Relaxed structures: Pt2GaSi

One point defect at a time was put into Pt2GaSi: Si vacancy; Ga-on-Si antisite; Ga interstitial. The perfect cell has 32 atoms. Its lattice was held, and the atoms relaxed.

A neutral Si vacancy in Pt2GaSi (P21/m), 32-atom cell, relaxed in r2SCAN:
31
Lattice="-5.5605 0 -6.2458 5.6058 0 -6.2663 5.5832 -7.081 -0.0102" pbc="T T T"
Si 4.534 -6.186 -12.02
Pt 2.838 -4.426 -11.324
Pt 0.04 -0.898 -10.802
Ga 1.769 -2.658 -9.874
Ga 3.851 -4.426 -8.937
Ga -1.654 -0.857 -8.908
Ga 3.929 -0.913 -8.918
Pt 5.588 -6.147 -8.019
Pt 0.027 -2.692 -7.988
Pt 5.588 -2.704 -8.019
Pt 8.374 -6.283 -7.459
Pt 2.786 -6.203 -7.444
Pt 2.786 -2.648 -7.444
Si 1.075 -0.846 -6.779
Si 1.091 -4.426 -6.708
Si 4.613 -6.131 -5.822
Si -1.072 -2.666 -5.754
Si 4.613 -2.721 -5.822
Pt 2.856 -4.426 -5.085
Pt -2.747 -0.851 -5.063
Pt 2.837 -0.919 -5.073
Pt 0.032 -4.426 -4.477
Pt 5.579 -4.426 -4.481
Pt 0.017 -0.872 -4.546
Ga 1.765 -6.173 -3.563
Ga 7.33 -6.193 -3.629
Ga 1.765 -2.679 -3.563
Ga 3.79 -4.426 -2.624
Pt 5.587 -6.159 -1.742
Pt 2.768 -2.568 -1.193
Si 1.052 -0.924 -0.523

A neutral Si vacancy in Pt2GaSi (P21/m), 32-atom cell, relaxed in PBEsol:
31
Lattice="-5.5593 0 -6.2192 5.5973 0 -6.2331 5.5783 -7.0279 -0.0069" pbc="T T T"
Si 4.535 -6.139 -11.961
Pt 2.836 -4.392 -11.308
Pt 0.045 -0.892 -10.727
Ga 1.778 -2.64 -9.83
Ga 3.815 -4.392 -8.907
Ga -1.667 -0.852 -8.862
Ga 3.911 -0.905 -8.869
Pt 5.571 -6.073 -7.99
Pt 0.015 -2.672 -7.973
Pt 5.571 -2.712 -7.99
Pt 2.767 -6.156 -7.394
Pt 8.348 -6.219 -7.401
Pt 2.767 -2.628 -7.394
Si 1.058 -0.835 -6.751
Si 1.075 -4.392 -6.672
Si 4.612 -6.083 -5.788
Si 4.612 -2.702 -5.788
Si -1.063 -2.646 -5.728
Pt 2.86 -4.392 -5.069
Pt 2.845 -0.918 -5.065
Pt -2.733 -0.839 -5.058
Pt 0.026 -0.865 -4.5
Pt 0.038 -4.392 -4.431
Pt 5.58 -4.392 -4.428
Ga 7.338 -6.145 -3.611
Ga 1.769 -6.134 -3.54
Ga 1.769 -2.651 -3.54
Ga 3.778 -4.392 -2.61
Pt 5.574 -6.113 -1.754
Pt 2.751 -2.565 -1.168
Si 1.039 -0.922 -0.525

A neutral Ga-on-Si antisite in Pt2GaSi (P21/m), 32-atom cell, relaxed in r2SCAN:
32
Lattice="-5.5605 0 -6.2458 5.6058 0 -6.2663 5.5832 -7.081 -0.0102" pbc="T T T"
Si 4.572 -6.193 -12.033
Pt 2.896 -4.426 -11.316
Pt 0.042 -0.889 -10.744
Ga 1.798 -2.679 -9.852
Ga 3.824 -0.886 -8.957
Ga 3.889 -4.426 -8.899
Ga -1.759 -0.884 -8.947
Pt 5.586 -6.298 -8.087
Pt 5.586 -2.554 -8.087
Pt 0.033 -2.647 -8.022
Pt 8.388 -6.256 -7.441
Pt 2.788 -6.2 -7.415
Pt 2.788 -2.652 -7.415
Si 1.086 -4.426 -6.753
Ga 6.652 -4.426 -6.794
Si 1.075 -0.886 -6.73
Si 4.571 -6.183 -5.791
Si -1.033 -2.658 -5.767
Si 4.571 -2.669 -5.791
Pt 2.834 -4.426 -5.088
Pt -2.742 -0.89 -5.085
Pt 2.841 -0.88 -5.095
Pt 0.03 -4.426 -4.49
Pt 0.019 -0.881 -4.488
Pt 5.564 -4.426 -4.437
Ga 1.785 -6.197 -3.588
Ga 7.358 -6.172 -3.607
Ga 1.785 -2.655 -3.588
Ga 3.8 -4.426 -2.624
Pt 5.593 -6.204 -1.776
Pt 2.783 -2.595 -1.175
Si 1.052 -0.884 -0.474

A neutral Ga-on-Si antisite in Pt2GaSi (P21/m), 32-atom cell, relaxed in PBEsol:
32
Lattice="-5.5593 0 -6.2192 5.5973 0 -6.2331 5.5783 -7.0279 -0.0069" pbc="T T T"
Si 4.572 -6.149 -11.972
Pt 2.9 -4.392 -11.282
Pt 0.047 -0.885 -10.671
Ga 1.802 -2.66 -9.806
Ga 3.871 -4.392 -8.856
Ga -1.775 -0.879 -8.907
Ga 3.804 -0.877 -8.913
Pt 5.566 -6.252 -8.064
Pt 5.566 -2.533 -8.064
Pt 0.018 -2.621 -8.005
Pt 2.769 -6.153 -7.369
Pt 8.367 -6.208 -7.387
Pt 2.769 -2.632 -7.369
Ga 6.627 -4.392 -6.756
Si 1.07 -4.392 -6.724
Si 1.063 -0.878 -6.695
Si 4.57 -6.135 -5.76
Si 4.57 -2.65 -5.76
Si -1.025 -2.636 -5.739
Pt 2.839 -4.392 -5.075
Pt -2.73 -0.879 -5.074
Pt 2.848 -0.878 -5.081
Pt 0.039 -4.392 -4.448
Pt 5.566 -4.392 -4.39
Pt 0.028 -0.872 -4.445
Ga 1.79 -6.148 -3.568
Ga 7.362 -6.125 -3.587
Ga 1.79 -2.636 -3.568
Ga 3.787 -4.392 -2.607
Pt 5.577 -6.164 -1.786
Pt 2.769 -2.576 -1.154
Si 1.044 -0.879 -0.469

A neutral Ga interstitial in Pt2GaSi (P21/m), 32-atom cell, relaxed in r2SCAN:
33
Lattice="-5.5605 0 -6.2458 5.6058 0 -6.2663 5.5832 -7.081 -0.0102" pbc="T T T"
Si 4.603 -6.176 -12.072
Pt 2.879 -4.524 -11.46
Pt -0.033 -0.885 -10.789
Ga 1.824 -2.994 -9.94
Ga 3.828 -4.456 -8.903
Ga -1.792 -0.885 -8.942
Ga 1.599 -0.885 -8.9
Ga 4.052 -0.885 -8.774
Pt 5.636 -2.714 -8.079
Pt 5.573 -6.168 -8.038
Pt -0.01 -2.683 -8.028
Pt 2.779 -6.233 -7.4
Pt 8.365 -6.2 -7.438
Pt 2.781 -2.651 -7.427
Si 1.054 -4.414 -6.732
Si 6.637 -4.437 -6.742
Si 0.904 -0.885 -6.54
Si 4.581 -2.676 -5.816
Si 4.477 -6.226 -5.734
Si -1.107 -2.625 -5.724
Pt 2.857 -4.327 -5.204
Pt 2.814 -0.885 -5.152
Pt -2.83 -0.885 -5.048
Pt 5.556 -4.478 -4.465
Pt -0.027 -4.373 -4.454
Pt -0.028 -0.885 -4.378
Ga 1.801 -5.857 -3.684
Ga 7.388 -6.215 -3.617
Ga 1.805 -2.637 -3.607
Ga 3.805 -4.395 -2.647
Pt 5.613 -6.137 -1.823
Pt 2.757 -2.618 -1.144
Si 1.045 -0.885 -0.529

A neutral Ga interstitial in Pt2GaSi (P21/m), 32-atom cell, relaxed in PBEsol:
33
Lattice="-5.5593 0 -6.2192 5.5973 0 -6.2331 5.5783 -7.0279 -0.0069" pbc="T T T"
Si 4.604 -6.128 -12.016
Pt 2.885 -4.496 -11.411
Pt -0.026 -0.878 -10.732
Ga 1.824 -2.969 -9.902
Ga 3.803 -4.426 -8.86
Ga -1.788 -0.878 -8.899
Ga 1.584 -0.878 -8.848
Ga 4.032 -0.878 -8.726
Pt 5.616 -2.707 -8.056
Pt 5.553 -6.114 -8.01
Pt -0.026 -2.671 -8.004
Pt 2.76 -6.19 -7.352
Pt 8.341 -6.156 -7.393
Pt 2.763 -2.629 -7.386
Si 1.046 -4.379 -6.694
Si 6.624 -4.406 -6.701
Si 0.895 -0.878 -6.5
Si 4.585 -2.657 -5.79
Si 4.473 -6.181 -5.7
Si -1.105 -2.603 -5.693
Pt 2.866 -4.289 -5.185
Pt 2.828 -0.878 -5.136
Pt -2.826 -0.878 -5.026
Pt 5.556 -4.451 -4.425
Pt -0.022 -4.334 -4.418
Pt -0.021 -0.878 -4.336
Ga 1.805 -5.816 -3.675
Ga 7.388 -6.173 -3.595
Ga 1.81 -2.612 -3.588
Ga 3.784 -4.359 -2.634
Pt 5.597 -6.078 -1.83
Pt 2.741 -2.595 -1.126
Si 1.032 -0.878 -0.536
